Relaxed structures: Fm-3m Al(100) on P4/mmm MnPd(001)

2 cells of Al(100) on 1 of MnPd(001), with [010] along [110]; the film is strained by +1.0% and +1.0% in the plane and −1.0% along its normal. The learned potential PET-MAD placed the film on the substrate, for up to three pairs of terminations. DFT then relaxed up to 6 Å on each side of the interface, with the rest of the substrate held and the rest of the film rigid, and the same atoms of each slab alone.

The interface (Al12Mn8Pd8), relaxed in r2SCAN+rVV10:
28
Lattice="4.0187 0 0 0 4.0187 0 0 0 38.4" pbc="T T F"
Pd 2.009 0 6.988
Pd 0 2.009 6.988
Mn 0 0 8.787
Mn 2.009 2.009 8.787
Pd 2.009 0 10.587
Pd 0 2.009 10.587
Mn 0 0 12.387
Mn 2.009 2.009 12.387
Pd 2.009 0 14.187
Pd 0 2.009 14.187
Mn 0 0 15.975
Mn 2.01 2.009 15.975
Pd 0 2.009 17.766
Pd 2.01 4.018 17.766
Mn 2.01 2.009 19.578
Mn 0.001 4.018 19.578
Al 2.01 0 21.461
Al 0.001 2.009 21.461
Al 0.001 0.002 23.487
Al 2.01 2.012 23.487
Al 2.01 0.003 25.473
Al 0 2.012 25.473
Al 0 0.004 27.555
Al 2.01 2.013 27.555
Al 2.01 0.003 29.552
Al 0.001 2.012 29.552
Al 0.002 0.002 31.565
Al 2.011 2.011 31.565

The strained slab of Fm-3m Al(100) alone (Al12), relaxed in r2SCAN+rVV10:
12
Lattice="4.0187 0 0 0 4.0187 0 0 0 23.04" pbc="T T F"
Al 2.009 0.004 6.44
Al 0 2.013 6.44
Al 0 0.004 8.44
Al 2.009 2.013 8.44
Al 2.009 0.004 10.432
Al 0 2.013 10.432
Al 4.018 0.004 12.522
Al 2.009 2.013 12.522
Al 2.009 0.003 14.518
Al 0 2.012 14.518
Al 0.001 0.001 16.532
Al 2.01 2.011 16.532

The interface (Al12Mn8Pd8), relaxed in r2SCAN+rVV10:
28
Lattice="4.0187 0 0 0 4.0187 0 0 0 38.4" pbc="T T F"
Mn 0 0 7.084
Mn 2.009 2.009 7.084
Pd 2.009 0 8.884
Pd 0 2.009 8.884
Mn 0 0 10.684
Mn 2.009 2.009 10.684
Pd 2.009 0 12.484
Pd 0 2.009 12.484
Mn 0 0 14.283
Mn 2.009 2.009 14.283
Pd 2.009 0 16.075
Pd 0 2.009 16.075
Mn 0 0 17.862
Mn 2.009 2.01 17.862
Pd 2.009 0.001 19.709
Pd 4.018 2.01 19.709
Al 4.017 0.001 21.377
Al 2.008 2.01 21.377
Al 2.006 0.003 23.363
Al 4.015 2.012 23.363
Al 4.014 0.004 25.359
Al 2.005 2.014 25.359
Al 2.004 0.005 27.422
Al 4.013 2.014 27.422
Al 4.014 0.004 29.419
Al 2.004 2.013 29.419
Al 2.005 0.003 31.432
Al 4.015 2.012 31.432
